Relaxed crystal structures

YIn3O6 (P6/mmm), relaxed in r2SCAN:
{"group": "P6/mmm", "cell": {"a": 9.96, "c": 3.157}, "sites": [["Y", "2c", "1/3", "2/3", 0], ["In", "6k", 0.3281, 0, 0.5], ["O", "6l", 0.1668, 0.3336, 0], ["O", "6m", 0.4263, 0.8526, 0.5]]}

YIn3O6 (Ia-3), relaxed in r2SCAN:
{"group": "Ia-3", "cell": {"a": 10.283}, "sites": [["Y", "8b", 0.25, 0.25, 0.25], ["In", "24d", 0.4679, 0, 0.25], ["O", "48e", 0.3939, 0.1515, 0.3835]]}

YIn3O6 (Ibca), relaxed in r2SCAN:
{"group": "Ibca", "cell": {"a": 10.318, "b": 10.289, "c": 10.231}, "sites": [["In", "8b", 0.25, 0.25, 0.25], ["Y", "8c", 0.4674, 0, 0.25], ["In", "8d", 0.25, 0.4646, 0], ["In", "8e", 0, 0.25, 0.4677], ["O", "16f", 0.3893, 0.1572, 0.3825], ["O", "16f", 0.3767, 0.3869, 0.1531], ["O", "16f", 0.1535, 0.3811, 0.395]]}

YIn3O6 (Pcca), relaxed in r2SCAN:
{"group": "Pcca", "cell": {"a": 10.268, "b": 10.274, "c": 10.289}, "sites": [["Y", "4d", 0.25, 0, 0.472], ["Y", "4c", 0, 0.9655, 0.25], ["In", "4c", 0, 0.4659, 0.25], ["In", "4e", 0.25, 0.5, 0.0377], ["In", "8f", 0.2496, 0.2557, 0.2558], ["In", "8f", 0.4658, 0.2566, 0.0013], ["O", "8f", 0.3892, 0.3839, 0.1568], ["O", "8f", 0.3827, 0.1587, 0.3962], ["O", "8f", 0.1539, 0.3942, 0.3854], ["O", "8f", 0.8918, 0.8753, 0.6495], ["O", "8f", 0.8827, 0.6524, 0.8864], ["O", "8f", 0.6578, 0.8819, 0.8744]]}

YIn3O6 (R-3), relaxed in r2SCAN:
{"group": "R-3", "cell": {"a": 5.582, "c": 29.312}, "sites": [["Y", "6c", 0, 0, 0.3182], ["In", "6c", 0, 0, 0.178], ["In", "6c", 0, 0, 0.0731], ["In", "6c", 0, 0, 0.4287], ["O", "18f", 0.7019, 0.0017, 0.1254], ["O", "18f", 0.2998, 0.0153, 0.376]]}

YIn3O6 (P31m), relaxed in r2SCAN:
{"group": "P31m", "cell": {"a": 6.205, "c": 12.23}, "sites": [["Y", "1a", 0, 0, 0.274], ["Y", "2b", "1/3", "2/3", 0.2359], ["In", "1a", 0, 0, 0.7678], ["In", "2b", "1/3", "2/3", 0.7405], ["In", "3c", 0.3326, 0, 0.9983], ["In", "3c", 0.666, 0, 0.5055], ["O", "3c", 0.3035, 0, 0.1706], ["O", "3c", 0.6932, 0, 0.678], ["O", "3c", 0.637, 0, 0.3343], ["O", "3c", 0.3661, 0, 0.8284], ["O", "1a", 0, 0, 0.4727], ["O", "1a", 0, 0, 0.9605], ["O", "2b", "1/3", "2/3", 0.028], ["O", "2b", "1/3", "2/3", 0.5322]]}

YIn3O6 (Pmc21), relaxed in r2SCAN:
{"group": "Pmc2_1", "cell": {"a": 8.035, "b": 5.577, "c": 5.684}, "sites": [["Y", "2a", 0, 0.7196, 0.06], ["In", "2b", 0.5, 0.7258, 0.9696], ["In", "4c", 0.2481, 0.2372, 0.0014], ["O", "2a", 0, 0.8989, 0.4271], ["O", "2b", 0.5, 0.6336, 0.603], ["O", "4c", 0.1747, 0.4492, 0.2972], ["O", "4c", 0.3107, 0.1009, 0.6521]]}

YIn3O6 (C2), relaxed in r2SCAN:
{"group": "C2", "cell": {"a": 14.553, "b": 10.259, "c": 14.539, "beta": 89.97}, "sites": [["Y", "2a", 0, 0.4665, 0], ["Y", "2a", 0, 0.9692, 0], ["Y", "4c", 0.733, 0.0013, 0.0176], ["Y", "4c", 0.3587, 0.2501, 0.1138], ["Y", "4c", 0.3914, 0.7512, 0.1466], ["In", "2b", 0, 0.4633, 0.5], ["In", "2b", 0, 0.9652, 0.5], ["In", "4c", 0.2328, -0.0022, 0.517], ["In", "4c", 0.8576, 0.2498, 0.6053], ["In", "4c", 0.8918, 0.7487, 0.64], ["In", "4c", 0.1257, 0.2511, 0.1325], ["In", "4c", 0.1245, 0.7524, 0.1285], ["In", "4c", 0.6243, 0.2476, 0.6209], ["In", "4c", 0.625, 0.7469, 0.6224], ["In", "4c", 0.0187, -0.0003, 0.2389], ["In", "4c", 0.5161, -0.0001, 0.7273], ["In", "4c", 0.2476, 0.5333, 0.2548], ["In", "4c", 0.2502, 0.5329, 0.7432], ["O", "4c", 0.2417, 0.3825, 0.1532], ["O", "4c", 0.7424, 0.3802, 0.6448], ["O", "4c", 0.0058, 0.6165, 0.5995], ["O", "4c", 0.5102, 0.6218, 0.1083], ["O", "4c", 0.1032, 0.6235, 0.0069], ["O", "4c", 0.6025, 0.6154, 0.5071], ["O", "4c", 0.1471, 0.3831, 0.7356], ["O", "4c", 0.6485, 0.3824, 0.247], ["O", "4c", 0.1207, 0.1536, 0.2664], ["O", "4c", 0.6203, 0.1498, 0.7528], ["O", "4c", 0.1291, 0.8454, 0.4886], ["O", "4c", 0.6306, 0.8402, 0.9925], ["O", "4c", 0.9919, 0.8481, 0.1365], ["O", "4c", 0.489, 0.8429, 0.6266], ["O", "4c", 0.2613, 0.1533, 0.6192], ["O", "4c", 0.7566, 0.1556, 0.127], ["O", "4c", 0.0124, 0.3956, 0.1475], ["O", "4c", 0.5105, 0.3865, 0.6405], ["O", "4c", 0.2392, 0.6109, 0.6029], ["O", "4c", 0.7369, 0.6062, 0.1143], ["O", "4c", 0.1056, 0.6116, 0.2423], ["O", "4c", 0.6076, 0.6029, 0.7339], ["O", "4c", 0.1436, 0.3885, 0.5112], ["O", "4c", 0.6412, 0.3889, 0.0108]]}

YIn3O6 (P1), relaxed in r2SCAN:
{"group": "P1", "cell": {"a": 8.915, "b": 10.26, "c": 14.535, "alpha": 90.28, "beta": 90.16, "gamma": 54.71}, "sites": [["Y", "1a", 0, 0.4665, 0], ["Y", "1a", -0.0007, 0.9707, 0.0037], ["Y", "1a", 0.4689, 0.2664, 0.0175], ["Y", "1a", 0.5312, 0.7362, 0.9846], ["Y", "1a", 0.7196, 0.889, 0.1177], ["Y", "1a", 0.7802, 0.363, 0.1496], ["Y", "1a", 0.251, 0.1258, 0.1368], ["Y", "1a", 0.2495, 0.6265, 0.1326], ["In", "1a", 0.284, 0.6095, 0.89], ["In", "1a", 0.2169, 0.1431, 0.8577], ["In", "1a", 0.0007, 0.4644, 0.5067], ["In", "1a", 0.001, 0.9655, 0.5068], ["In", "1a", 0.466, 0.7656, 0.5234], ["In", "1a", 0.5352, 0.2313, 0.4893], ["In", "1a", 0.7167, 0.3926, 0.6117], ["In", "1a", 0.2849, 0.107, 0.4024], ["In", "1a", 0.7851, 0.8569, 0.6465], ["In", "1a", 0.2177, 0.6384, 0.3678], ["In", "1a", 0.7491, 0.3779, 0.8709], ["In", "1a", 0.7529, 0.8757, 0.8752], ["In", "1a", 0.2506, 0.6247, 0.6292], ["In", "1a", 0.752, 0.8723, 0.3855], ["In", "1a", 0.2509, 0.1244, 0.6297], ["In", "1a", 0.7511, 0.3724, 0.3841], ["In", "1a", 0.0341, 0.9828, 0.2467], ["In", "1a", 0.9676, 0.0172, 0.768], ["In", "1a", 0.0355, 0.4831, 0.7344], ["In", "1a", 0.9671, 0.5161, 0.2789], ["In", "1a", 0.5019, 0.2807, 0.2602], ["In", "1a", 0.5005, 0.7853, 0.7511], ["In", "1a", 0.5018, 0.2832, 0.7503], ["In", "1a", 0.5009, 0.782, 0.2647], ["O", "1a", 0.492, 0.138, 0.1553], ["O", "1a", 0.5107, 0.626, 0.85], ["O", "1a", 0.4856, 0.6394, 0.6505], ["O", "1a", 0.5153, 0.1221, 0.3608], ["O", "1a", 0.0153, 0.6104, 0.6075], ["O", "1a", 0.988, 0.6232, 0.4074], ["O", "1a", 0.0112, 0.1156, 0.1135], ["O", "1a", 0.9855, 0.1315, 0.8968], ["O", "1a", 0.2068, 0.5194, 0.005], ["O", "1a", 0.7921, 0.7271, 0.9945], ["O", "1a", 0.2058, 0.0134, 0.5145], ["O", "1a", 0.7956, 0.2184, 0.4993], ["O", "1a", 0.2961, 0.2354, 0.7451], ["O", "1a", 0.7069, 0.5296, 0.2707], ["O", "1a", 0.2979, 0.7341, 0.2567], ["O", "1a", 0.7067, 0.0305, 0.7594], ["O", "1a", 0.2397, 0.031, 0.2755], ["O", "1a", 0.7606, 0.2724, 0.7383], ["O", "1a", 0.2437, 0.5305, 0.7623], ["O", "1a", 0.7603, 0.7708, 0.2528], ["O", "1a", 0.2587, 0.7165, 0.4956], ["O", "1a", 0.7425, 0.9754, 0.5183], ["O", "1a", 0.2621, 0.2089, 0.9922], ["O", "1a", 0.7376, 0.4733, 0.0102], ["O", "1a", 0.9777, 0.864, 0.1415], ["O", "1a", 0.0247, 0.8335, 0.8677], ["O", "1a", 0.9791, 0.3558, 0.6323], ["O", "1a", 0.0231, 0.3322, 0.3795], ["O", "1a", 0.5236, 0.8932, 0.6256], ["O", "1a", 0.4795, 0.4135, 0.3871], ["O", "1a", 0.5197, 0.3901, 0.1292], ["O", "1a", 0.4791, 0.9198, 0.8768], ["O", "1a", 0.0189, 0.3915, 0.1489], ["O", "1a", 0.9778, 0.4001, 0.8541], ["O", "1a", 0.0232, 0.8767, 0.647], ["O", "1a", 0.9785, 0.8967, 0.3662], ["O", "1a", 0.4779, 0.3728, 0.61], ["O", "1a", 0.5237, 0.8501, 0.4043], ["O", "1a", 0.4798, 0.8609, 0.1199], ["O", "1a", 0.5267, 0.3507, 0.8904], ["O", "1a", 0.2149, 0.4975, 0.2509], ["O", "1a", 0.7881, 0.716, 0.764], ["O", "1a", 0.2136, 1.0033, 0.7409], ["O", "1a", 0.7854, 0.2131, 0.2725], ["O", "1a", 0.2886, 0.2455, 0.518], ["O", "1a", 0.7139, 0.5325, 0.4952], ["O", "1a", 0.2809, 0.7485, 0.0124], ["O", "1a", 0.7193, 0.0285, 0.99]]}

YIn3O6 (P2/c), relaxed in r2SCAN:
{"group": "P2/c", "cell": {"a": 10.287, "b": 10.291, "c": 10.257, "beta": 90.48}, "sites": [["Y", "2a", 0, 0, 0], ["Y", "2e", 0, 0.2247, 0.25], ["Y", "4g", 0.2213, 0.2527, 0.9956], ["In", "2b", 0.5, 0.5, 0], ["In", "2c", 0, 0.5, 0], ["In", "2d", 0.5, 0, 0], ["In", "2e", 0, 0.7163, 0.25], ["In", "2f", 0.5, 0.2884, 0.25], ["In", "2f", 0.5, 0.7882, 0.25], ["In", "4g", 0.2513, 0.4944, 0.7143], ["In", "4g", 0.2539, 0.004, 0.2808], ["In", "4g", 0.286, 0.2504, 0.4987], ["O", "4g", 0.1001, 0.3768, 0.138], ["O", "4g", 0.1007, 0.1302, 0.8509], ["O", "4g", 0.132, 0.3558, 0.5928], ["O", "4g", 0.1355, 0.4074, 0.8633], ["O", "4g", 0.1363, 0.1418, 0.4027], ["O", "4g", 0.1448, 0.1015, 0.1305], ["O", "4g", 0.3574, 0.4078, 0.3672], ["O", "4g", 0.3586, 0.0932, 0.6302], ["O", "4g", 0.3739, 0.1351, 0.9007], ["O", "4g", 0.3741, 0.3658, 0.0971], ["O", "4g", 0.4054, 0.3642, 0.6394], ["O", "4g", 0.4066, 0.136, 0.3598]]}
